Relaxed structures: R-3m KErS2(10-11) on P42/mnm SnO2(100)

2 cells of KErS2(10-11) on 4 of SnO2(100), with [01-1-1] along [01-2]; the film is strained by +4.9% and −0.8% in the plane and −1.4% along its normal. The learned potential PET-MAD placed the film on the substrate, for up to three pairs of terminations. DFT then relaxed up to 6 Å on each side of the interface, with the rest of the substrate held and the rest of the film rigid, and the same atoms of each slab alone.

The interface (12 Er, 12 K, 64 O, 24 S and 32 Sn atoms), relaxed in r2SCAN+rVV10:
144
Lattice="6.4097 4.7519 0 -6.4097 4.7519 0 0 0 53.76" pbc="T T F"
O -0.001 1.725 7.093
O -3.206 6.477 7.093
O -0.001 6.477 7.093
O 3.204 6.477 7.093
Sn -1.603 2.321 8.127
Sn 1.601 2.321 8.127
Sn -1.604 7.073 8.127
Sn 1.601 7.073 8.127
O -3.205 3.425 8.986
O 0 3.425 8.986
O 3.205 3.425 8.986
O 0 8.177 8.986
O -4.809 5.725 9.644
O -1.604 5.725 9.644
O 1.601 5.725 9.644
O 4.806 5.725 9.644
Sn -0.001 0.005 10.529
Sn -3.206 4.757 10.529
Sn -0.001 4.757 10.529
Sn 3.203 4.757 10.529
O -4.809 3.822 11.437
O -1.604 3.822 11.437
O 1.601 3.822 11.437
O 4.806 3.822 11.437
O 0 1.451 11.988
O -3.205 6.203 11.988
O 0 6.203 11.988
O 3.205 6.203 11.988
Sn -1.602 2.376 12.901
Sn 1.602 2.376 12.901
Sn -1.602 7.128 12.901
Sn 1.602 7.128 12.901
O -3.205 3.299 13.824
O 0 3.3 13.824
O 3.205 3.299 13.824
O 0 8.052 13.824
O -4.807 5.676 14.353
O -1.602 5.676 14.353
O 1.602 5.675 14.353
O 4.807 5.676 14.353
Sn 0 0 15.277
Sn -3.205 4.752 15.277
Sn 0 4.752 15.277
Sn 3.205 4.752 15.277
O -4.807 3.828 16.2
O -1.602 3.828 16.2
O 1.602 3.828 16.2
O 4.807 3.828 16.2
O 0 1.452 16.729
O -3.205 6.204 16.729
O 0 6.204 16.729
O 3.205 6.204 16.729
Sn -1.602 2.376 17.653
Sn 1.602 2.376 17.653
Sn -1.602 7.128 17.653
Sn 1.602 7.128 17.653
O -3.205 3.299 18.576
O 0 3.3 18.576
O 3.205 3.299 18.576
O 0 8.052 18.576
O -4.807 5.676 19.105
O -1.602 5.676 19.105
O 1.602 5.675 19.105
O 4.807 5.676 19.105
Sn 0 0 20.029
Sn -3.205 4.752 20.029
Sn 0 4.752 20.029
Sn 3.205 4.752 20.029
O 1.6 3.838 20.932
O -1.607 3.863 20.948
O -4.817 3.828 20.985
O 4.825 3.811 20.956
O -0.052 1.491 21.433
O -3.168 6.217 21.423
O 0.065 6.173 21.537
O 3.148 6.226 21.484
Sn 1.597 2.371 22.313
Sn -1.675 2.444 22.38
Sn -1.558 7.05 22.396
Sn 1.614 7.125 22.52
O 3.259 3.265 23.204
O -0.033 3.256 23.291
O -3.262 3.369 23.407
O -0.007 8.01 23.455
O -4.784 5.598 23.596
O 4.656 5.728 23.739
O -1.5 5.646 23.926
O 1.606 5.687 24.193
Sn -0.101 0.232 24.539
Sn 3.156 4.448 24.812
Sn -3.217 4.976 24.874
Sn -0.007 4.402 24.978
O 1.663 3.184 25.372
O -1.836 3.691 25.751
O 4.853 4.321 25.819
O -5.106 4.938 25.977
K 0.37 7.415 26.587
S -2.549 6.45 26.837
S 0.596 4.687 27.406
Er 1.358 1.887 27.617
Er -1.945 4.066 27.991
S -1.151 1.649 28.695
S -4.475 4.056 28.836
K -1.25 8.141 29.438
K 2.193 5.797 29.643
S 2.074 2.692 30.202
S -1.158 5.084 30.379
Er -0.489 2.578 31.215
Er -3.737 4.976 31.24
S -3.115 2.422 32.109
S -6.32 4.798 32.109
K 3.336 4.179 32.907
K 0.131 6.555 32.907
S 0.177 3.559 33.702
S -3.027 5.935 33.702
Er 0.757 0.992 34.584
Er -2.447 3.368 34.584
S 4.545 5.552 35.465
S 1.34 7.927 35.465
K 1.382 4.933 36.263
K -1.823 7.309 36.263
S 1.428 1.936 37.058
S -1.777 4.312 37.058
Er -1.197 1.746 37.941
Er -4.401 4.122 37.941
S 2.591 6.305 38.821
S -0.614 8.681 38.821
K 2.632 3.31 39.618
K -0.573 5.686 39.618
S -0.526 2.69 40.414
S -3.731 5.066 40.414
Er 0.065 0.137 41.322
Er -3.121 2.527 41.33
S 3.82 4.69 42.143
S 0.643 7.061 42.135
K 0.691 3.974 43.147
K -2.631 6.386 43.183
S 0.664 0.932 43.869
S -2.46 3.333 43.942
Er 4.391 5.393 44.624
Er 1.215 7.84 44.589
S -1.218 7.837 45.637
S 1.954 5.521 45.651
K -0.91 4.954 46.525

The strained slab of R-3m KErS2(10-11) alone (12 Er, 12 K and 24 S atoms), relaxed in r2SCAN+rVV10:
48
Lattice="6.4097 4.7519 0 -6.4097 4.7519 0 0 0 33.6" pbc="T T F"
K 0.412 7.209 6.589
S 0.704 4.32 7.503
S -2.461 6.648 7.503
Er 1.526 2.042 8.535
Er -1.702 4.357 8.563
S -4.424 4.124 9.18
S -1.139 1.773 9.254
K 2.169 5.804 9.895
K -1.167 8.222 9.954
S 2.09 2.741 10.968
S -1.144 5.123 10.976
Er -0.552 2.562 11.777
Er -3.771 4.924 11.775
S -3.154 2.396 12.648
S -6.358 4.772 12.648
K 3.298 4.153 13.445
K 0.093 6.529 13.445
S 0.139 3.533 14.241
S -3.066 5.909 14.241
Er 0.719 0.966 15.123
Er -2.485 3.342 15.123
S 4.507 5.526 16.004
S 1.302 7.902 16.004
K 1.344 4.907 16.802
K -1.861 7.283 16.802
S 1.39 1.911 17.597
S -1.815 4.287 17.597
Er -1.235 1.72 18.479
Er -4.439 4.096 18.479
S 2.553 6.279 19.36
S -0.652 8.655 19.36
K 2.594 3.284 20.157
K -0.611 5.66 20.157
S -0.564 2.664 20.953
S -3.769 5.04 20.953
Er 0.027 0.111 21.861
Er -3.159 2.502 21.869
S 3.782 4.664 22.682
S 0.605 7.035 22.674
K 0.653 3.948 23.686
K -2.669 6.36 23.722
S 0.626 0.906 24.408
S -2.498 3.307 24.481
Er 1.177 7.814 25.128
Er 4.353 5.367 25.163
S 1.916 5.495 26.19
S -1.256 7.811 26.176
K -0.948 4.928 27.064
